Relaxed structures from a DFT study of the aqueous equilibrium [Ga(H2O)6]³⁺ + H2NSO3⁻ ⇌ [Ga(H2NSO3)(H2O)5]²⁺ + H2O; ligand, in any protonation state: sulfamate

They can include metastable forms and fragments. Learned potentials proposed many of the starting structures.

A dissolved species (1 Ga, 12 H, 1 N, 8 O and 1 S atoms, charge +2, singlet), relaxed in B3LYP-D4 in a continuum of water:
23
pbc="F F F"
Ga -0.141 0.168 -0.497
O 1.882 -0.089 2.36
S 0.707 -0.931 2.537
N 0.297 -1.342 0.878
O -0.482 -0.216 2.979
O 0.949 -2.185 3.204
H -0.515 -1.976 0.902
H 1.075 -1.893 0.489
O 0.906 -0.839 -1.888
O -0.528 1.666 -1.78
O -1.304 1.126 0.815
O -1.762 -0.871 -1.085
O 1.536 1.14 -0.005
H -2.623 -0.519 -0.796
H 0.468 -1.018 -2.739
H 0.066 1.735 -2.55
H -1.222 2.097 0.819
H 1.872 0.882 0.891
H 1.787 -0.477 -2.095
H -1.438 1.708 -2.127
H 1.486 2.113 -0.028
H -1.849 -1.091 -2.03
H -1.167 0.812 1.746

A dissolved species (1 Ga, 12 H, 1 N, 8 O and 1 S atoms, charge +2, singlet), relaxed in B3LYP-D4 in a continuum of water:
23
pbc="F F F"
Ga 0.542 -0.367 -0.297
O -0.246 1.513 -0.009
S -1.641 1.988 0.102
N -2.23 0.921 1.396
O -2.476 1.637 -1.008
O -1.727 3.314 0.634
H -3.259 0.934 1.442
H -1.852 1.209 2.31
O -0.167 -0.397 -2.187
O -1.011 -1.143 0.4
O 1.467 -0.204 1.508
O 1.617 -2.044 -0.689
O 2.09 0.671 -1.063
H -1.852 -0.071 1.136
H -0.795 -1.111 -2.393
H 0.482 -0.369 -2.912
H -0.848 -1.958 0.897
H 2.44 -0.227 1.514
H 1.166 -0.828 2.191
H 1.903 -2.553 0.09
H 1.196 -2.678 -1.296
H 2.946 0.208 -1.078
H 2.255 1.555 -0.689

A dissolved species (1 Ga, 12 H, 1 N, 8 O and 1 S atoms, charge +2, singlet), relaxed in B3LYP-D4 in a continuum of water:
23
pbc="F F F"
Ga 0.236 0.724 0.023
O -0.044 -0.849 1.188
S -0.874 -2.083 0.945
N -0.037 -2.824 -0.292
O -2.161 -1.74 0.365
O -0.894 -2.899 2.129
H 0.826 -3.26 0.052
H -0.618 -3.533 -0.751
O -0.025 1.868 1.643
O 0.638 -0.464 -1.524
O -1.705 0.806 -0.489
O 0.494 2.385 -1.065
O 2.186 0.692 0.466
H 2.801 0.556 -0.276
H 0.202 -0.241 -2.365
H -2.165 -0.041 -0.271
H 1.399 2.565 -1.377
H -0.609 1.507 2.334
H 0.433 -1.423 -1.318
H -0.1 2.512 -1.826
H -0.301 2.789 1.488
H 2.534 1.432 0.995
H -2.217 1.522 -0.073

A dissolved species (1 Ga, 12 H, 1 N, 8 O and 1 S atoms, charge +2, singlet), relaxed in B3LYP-D4 in a continuum of water:
23
pbc="F F F"
Ga 0.021 0.723 -0.208
O 0.86 -0.595 1.004
S 0.942 -2.094 0.878
N -0.651 -2.544 1.074
O 1.773 -2.627 1.923
O 1.27 -2.486 -0.482
H -0.798 -3.508 0.756
H -0.942 -2.46 2.055
O 0.761 -0.175 -1.844
O -0.783 1.646 1.377
O -1.633 -0.385 -0.307
O 1.674 1.832 -0.026
O -0.721 2.117 -1.432
H 1.052 -1.097 -1.64
H 1.519 0.277 -2.256
H -0.46 2.542 1.582
H -1.755 1.678 1.414
H -1.509 -1.276 0.136
H -1.985 -0.547 -1.199
H 2.203 1.7 0.781
H 1.583 2.794 -0.154
H -1.468 2.644 -1.095
H -0.954 1.84 -2.336

A dissolved species (1 Ga, 12 H, 1 N, 8 O and 1 S atoms, charge +2, singlet), relaxed in B3LYP-D4 in a continuum of water:
23
pbc="F F F"
Ga -0.359 -0.405 0.053
O 2.81 1.096 0.101
S 1.832 2.081 -0.342
N 0.597 1.069 -1.077
O 2.286 2.967 -1.384
O 1.096 2.724 0.738
H -0.136 1.687 -1.452
H 1.016 0.601 -1.894
O -1.234 -1.814 1.192
O -2.124 0.204 -0.696
O 1.396 -1.099 0.711
O -0.644 0.866 1.57
O -0.203 -1.659 -1.511
H 2.121 -0.428 0.628
H -0.068 1.671 1.506
H -2.182 -1.69 1.376
H -1.125 -2.735 0.894
H -2.685 -0.451 -1.149
H -2.7 0.687 -0.076
H 1.405 -1.427 1.628
H -0.528 0.494 2.462
H -1.017 -2.058 -1.866
H 0.446 -2.379 -1.413

A dissolved species (1 Ga, 12 H, 1 N, 8 O and 1 S atoms, charge +2, singlet), relaxed in B3LYP-D4 in a continuum of water:
23
pbc="F F F"
Ga -0.362 0.406 0.037
O 2.755 -1.167 0.411
S 1.821 -2.109 -0.19
N 0.278 -1.544 0.431
O 1.953 -3.471 0.261
O 1.648 -1.948 -1.628
H -0.455 -2.178 0.082
H 0.287 -1.658 1.454
O -2.183 -0.32 -0.414
O -0.985 0.545 1.945
O 0.11 0.234 -1.896
O 1.408 1.142 0.603
O -0.923 2.294 -0.362
H -0.402 1.037 2.55
H 1.728 1.915 0.104
H 0.498 1.028 -2.304
H -0.999 2.889 0.406
H -2.448 -0.267 -1.35
H 0.728 -0.522 -2.069
H -1.891 0.866 2.106
H -1.746 2.394 -0.874
H -2.945 -0.024 0.115
H 2.126 0.458 0.583

A dissolved species with 12 outer waters (1 Ga, 36 H, 1 N, 20 O and 1 S atoms, charge +2, singlet), relaxed in B3LYP-D4 in a continuum of water:
59
pbc="F F F"
Ga -0.108 -0.625 -0.203
O 0.185 -2.355 0.789
S -0.363 -3.726 0.538
N -1.974 -3.518 0.865
O 0.243 -4.675 1.444
O -0.298 -4.078 -0.874
H -2.513 -4.353 0.621
H -2.106 -3.26 1.862
O 0.143 -1.556 -1.957
O -0.379 0.243 1.581
O -2.079 -1.031 -0.336
O 1.841 -0.33 -0.073
O -0.42 1.1 -1.117
H -0.009 -2.521 -1.857
H 1.039 -1.447 -2.42
H -0.021 1.174 1.679
H -1.34 0.273 1.859
H -2.285 -1.949 -0.01
H -2.411 -0.95 -1.285
H 2.287 -0.553 0.803
H 2.15 0.559 -0.397
H -1.038 1.752 -0.655
H -0.633 1.088 -2.097
O -2.792 -0.769 -2.853
H -3.626 -0.298 -3.003
H -2.101 -0.204 -3.257
O -0.762 1.06 -3.734
H -1.185 1.858 -4.088
H 0.203 1.164 -3.929
O 1.978 1.354 -3.862
H 2.454 1.835 -4.556
H 2.21 1.791 -3.011
O 2.192 2.083 -1.201
H 1.214 2.048 -1.163
H 2.449 2.786 -0.563
O -2.078 -2.337 3.524
H -2.469 -1.514 3.167
H -1.14 -2.101 3.68
O 2.646 3.867 0.86
H 2.606 4.825 0.707
H 3.454 3.727 1.38
O -2.948 0.034 2.174
H -3.527 0.764 2.443
H -3.197 -0.193 1.259
O 2.369 -1.272 -3.263
H 2.337 -0.324 -3.545
H 3.147 -1.341 -2.688
O 0.346 2.766 1.912
H 0.283 3.045 2.838
H 1.181 3.165 1.564
O -1.814 2.877 0.185
H -2.575 2.482 0.64
H -1.13 2.993 0.884
O 0.636 -1.288 3.683
H 0.681 -0.748 4.486
H 0.277 -0.69 2.99
O 2.972 -1.078 2.176
H 2.237 -1.201 2.823
H 3.562 -0.425 2.582

A dissolved species with 12 outer waters (1 Ga, 36 H, 1 N, 20 O and 1 S atoms, charge +2, singlet), relaxed in B3LYP-D4 in a continuum of water:
59
pbc="F F F"
Ga 0.911 -0.248 0.521
O 3.747 0.131 2.651
S 2.705 -0.604 3.362
N 1.845 -1.379 2.077
O 1.691 0.249 3.974
O 3.197 -1.658 4.222
H 1.099 -1.949 2.494
H 2.511 -2.042 1.622
O 1.773 -1.447 -0.854
O -0.028 0.75 -0.935
O 0.049 0.89 1.926
O -0.614 -1.514 0.679
O 2.518 0.91 0.361
H -1.515 -1.07 0.82
H 1.137 -2.09 -1.269
H 0.525 1.333 -1.538
H -0.089 1.86 1.713
H 3.131 0.808 1.126
H 2.237 -0.958 -1.592
H -0.854 1.266 -0.686
H 2.337 1.904 0.231
H -0.692 -2.144 -0.081
H 0.524 0.837 2.788
O 3.656 -3.049 0.591
H 4.557 -2.691 0.607
H 3.222 -2.606 -0.163
O -2.261 1.957 -0.23
H -2.893 2.141 -0.94
H -2.615 1.175 0.276
O -0.311 -2.918 -1.611
H -0.428 -3.835 -1.902
H -0.765 -2.33 -2.263
O -3.045 -0.01 3.796
H -3.433 0.837 4.067
H -2.138 0.02 4.14
O 1.99 3.394 -0.127
H 1.805 3.225 -1.074
H 1.107 3.517 0.291
O 1.492 2.157 -2.574
H 2.126 1.432 -2.786
H 1.087 2.419 -3.414
O 3.043 -0.107 -2.798
H 3.985 0.002 -2.59
H 3.024 -0.558 -3.658
O -0.451 3.378 1.187
H -1.244 3.106 0.668
H -0.754 4.021 1.846
O -4.099 -0.548 -2.675
H -4.328 0.385 -2.804
H -3.117 -0.587 -2.762
O -2.873 -0.293 1.082
H -3.666 -0.755 0.703
H -3.007 -0.197 2.056
O -4.946 -1.417 -0.225
H -4.663 -1.142 -1.134
H -4.955 -2.386 -0.243
O -1.357 -0.796 -2.906
H -1.018 -0.545 -3.779
H -0.871 -0.233 -2.263
